Relaxed structures from a DFT study of interstitial Ni in NiAl (Pm-3m)

They can include metastable forms and reference structures, such as a clean host or a free molecule. Learned potentials proposed many of the starting structures, and made any amorphous part.

A periodic cell (Al54Ni55), relaxed in r2SCAN:
109
Lattice="8.5913 8.5913 0 8.5913 0 8.5913 8.5913 0 -8.5913" pbc="T T T"
Ni 14.298 5.689 -8.55
Al 12.882 4.314 -7.157
Al 15.816 7.216 -7.226
Al 10.184 1.756 -7.001
Ni 14.351 5.782 -5.762
Ni 14.346 8.59 -5.757
Ni 14.313 2.901 -5.723
Ni 17.14 5.69 -5.708
Ni 11.562 2.971 -5.625
Ni 17.236 8.589 -5.591
Al 7.169 1.419 -4.297
Al 12.888 1.406 -4.298
Al 10.054 1.464 -4.269
Al 10.029 4.314 -4.304
Al 15.747 4.314 -4.292
Al 12.888 4.417 -4.298
Al 18.645 7.125 -4.269
Al 12.888 7.189 -4.298
Al 15.76 7.17 -4.296
Ni 14.215 2.971 -2.971
Ni 5.729 2.815 -2.866
Ni 8.607 2.861 -2.875
Ni 11.463 2.901 -2.873
Ni 8.636 5.69 -2.889
Ni 17.198 5.728 -2.874
Ni 14.32 5.774 -2.866
Ni 14.32 8.59 -2.866
Ni 17.205 8.59 -2.881
Ni 20.051 8.59 -2.87
Ni 11.425 5.782 -2.834
Ni 11.429 8.59 -2.839
Al 15.592 1.757 -1.594
Al 12.86 1.463 -1.464
Al 21.451 7.126 -1.463
Al 4.299 1.42 -1.427
Al 7.166 1.414 -1.43
Al 10.027 1.432 -1.437
Al 7.155 4.225 -1.439
Al 10.02 4.29 -1.429
Al 12.894 4.314 -1.439
Al 18.611 4.299 -1.429
Al 15.747 4.363 -1.439
Al 9.96 7.216 -1.37
Al 12.89 7.17 -1.426
Al 15.757 7.175 -1.43
Al 18.618 7.156 -1.437
Ni 14.181 -0.001 -0.053
Ni 3.004 0 0.048
Ni 8.593 2.838 -0.002
Ni 5.72 2.86 0.012
Ni 11.464 2.86 -0.017
Ni 14.298 2.899 0.041
Ni 17.184 2.881 -0.001
Ni 8.592 5.708 -0.003
Ni 11.478 5.69 -0.046
Ni 14.311 5.729 0.012
Ni 20.056 5.728 -0.017
Ni 17.184 5.751 -0.002
Ni 14.305 8.59 0.018
Ni 17.184 8.59 -0.002
Ni 20.062 8.59 -0.023
Ni 9.327 8.589 0.731
Al 7.158 1.432 1.432
Al 10.019 1.414 1.425
Al 12.886 1.42 1.422
Al 15.816 1.373 1.365
Al 10.03 4.226 1.435
Al 7.166 4.29 1.425
Al 12.882 4.275 1.434
Al 15.757 4.299 1.425
Al 18.621 4.363 1.435
Al 15.749 7.157 1.432
Al 18.611 7.175 1.425
Al 21.477 7.169 1.422
Al 4.326 1.463 1.459
Al 12.917 7.126 1.459
Al 10.185 6.832 1.591
Ni 14.351 2.807 2.83
Ni 11.395 8.59 2.801
Ni 11.456 2.815 2.861
Ni 8.578 2.861 2.87
Ni 17.141 2.899 2.884
Ni 14.313 5.688 2.868
Ni 17.169 5.728 2.87
Ni 20.048 5.774 2.862
Ni 14.316 8.59 2.866
Ni 17.163 8.59 2.877
Ni 20.047 8.59 2.861
Ni 11.562 5.617 2.967
Al 10.016 1.42 4.292
Al 12.888 1.4 4.293
Al 7.131 1.464 4.265
Al 12.888 4.171 4.293
Al 10.029 4.275 4.287
Al 15.747 4.275 4.299
Al 15.722 7.125 4.264
Al 12.888 7.183 4.293
Al 18.608 7.169 4.292
Ni 14.213 5.617 5.619
Ni 17.132 8.589 5.586
Ni 8.635 2.9 5.703
Ni 11.463 5.688 5.718
Ni 5.79 -0.001 5.786
Ni 11.425 2.807 5.757
Al 15.59 6.831 6.995
Al 9.959 1.373 7.221
Al 12.894 4.274 7.152
Ni 16.447 8.588 7.854
Ni 11.478 2.898 8.546

A periodic cell (Al54Ni55), relaxed in r2SCAN:
109
Lattice="8.5913 8.5913 0 8.5913 0 8.5913 8.5913 0 -8.5913" pbc="T T T"
Ni 14.363 5.79 -8.568
Al 10.196 1.766 -7.329
Al 12.893 4.323 -7.173
Al 15.827 7.225 -7.104
Ni 9.338 0.008 -6.471
Ni 14.309 5.699 -5.78
Ni 11.49 2.907 -5.692
Ni 11.476 5.737 -5.721
Ni 7.869 0.007 -5.001
Al 9.971 1.381 -4.368
Al 18.562 7.225 -4.369
Al 12.901 1.428 -4.312
Al 15.758 4.234 -4.299
Al 10.031 4.308 -4.309
Al 12.905 4.284 -4.299
Al 12.871 7.134 -4.275
Al 7.011 1.766 -4.144
Al 15.602 6.84 -4.144
Ni 2.88 0.007 -2.869
Ni 5.801 0.007 -2.934
Ni 11.441 0.007 -2.9
Ni 11.436 2.816 -2.904
Ni 14.331 2.824 -2.872
Ni 8.647 2.908 -2.85
Ni 8.618 5.737 -2.863
Ni 11.475 5.696 -2.865
Ni 17.238 5.699 -2.85
Ni 20.027 5.79 -2.904
Ni 14.225 5.626 -2.766
Ni 8.553 0.007 -2.734
Al 10.065 7.134 -1.469
Al 4.308 1.414 -1.441
Al 10.028 1.428 -1.439
Al 12.899 1.409 -1.44
Al 15.771 1.428 -1.442
Al 7.142 1.472 -1.412
Al 12.899 4.181 -1.44
Al 7.167 4.323 -1.446
Al 10.04 4.284 -1.435
Al 15.758 4.284 -1.446
Al 18.632 4.323 -1.435
Al 15.734 7.134 -1.412
Al 12.899 7.192 -1.44
Al 18.619 7.178 -1.439
Al 21.491 7.197 -1.44
Ni 11.573 5.626 -0.114
Ni 5.736 0.007 -0.012
Ni 8.583 0.008 -0.024
Ni 11.467 0.008 -0.009
Ni 14.358 0.008 0.018
Ni 11.467 2.824 -0.009
Ni 14.363 2.816 0.023
Ni 5.733 2.91 -0.016
Ni 8.589 2.869 -0.017
Ni 17.152 2.908 -0.031
Ni 8.56 5.698 -0.03
Ni 14.324 5.696 -0.016
Ni 17.18 5.737 -0.017
Ni 20.059 5.783 -0.009
Ni 2.815 0.007 0.053
Al 10.196 6.841 1.263
Al 7.169 1.441 1.421
Al 10.031 1.423 1.428
Al 12.897 1.428 1.431
Al 4.337 1.472 1.394
Al 10.041 4.234 1.418
Al 7.177 4.298 1.428
Al 12.893 4.284 1.418
Al 15.768 4.308 1.428
Al 18.632 4.372 1.418
Al 12.928 7.134 1.394
Al 15.761 7.165 1.421
Al 18.622 7.184 1.428
Al 21.489 7.178 1.431
Al 15.827 1.381 1.488
Ni 3.015 0.008 2.805
Ni 5.725 0.008 2.834
Ni 5.731 2.869 2.84
Ni 14.309 2.908 2.811
Ni 14.322 5.737 2.84
Ni 8.604 0.008 2.855
Ni 11.482 0.007 2.876
Ni 14.192 0.007 2.906
Ni 8.604 2.847 2.855
Ni 11.476 2.869 2.87
Ni 17.195 2.889 2.855
Ni 8.603 5.716 2.855
Ni 11.489 5.699 2.899
Ni 17.195 5.759 2.855
Al 7.176 1.423 4.282
Al 10.038 1.441 4.29
Al 12.871 1.472 4.316
Al 10.031 4.298 4.282
Al 12.905 4.323 4.292
Al 15.758 4.372 4.292
Al 12.901 7.178 4.279
Al 15.768 7.184 4.282
Al 18.629 7.165 4.29
Ni 5.74 0.007 5.719
Ni 8.624 0.007 5.734
Ni 8.618 2.869 5.728
Ni 11.475 2.91 5.726
Ni 14.331 5.783 5.719
Ni 14.225 2.98 5.825
Al 10.065 1.472 7.122
Al 15.771 7.178 7.149
Al 12.899 4.426 7.151
Ni 8.654 0.008 8.444
Ni 11.573 2.98 8.476
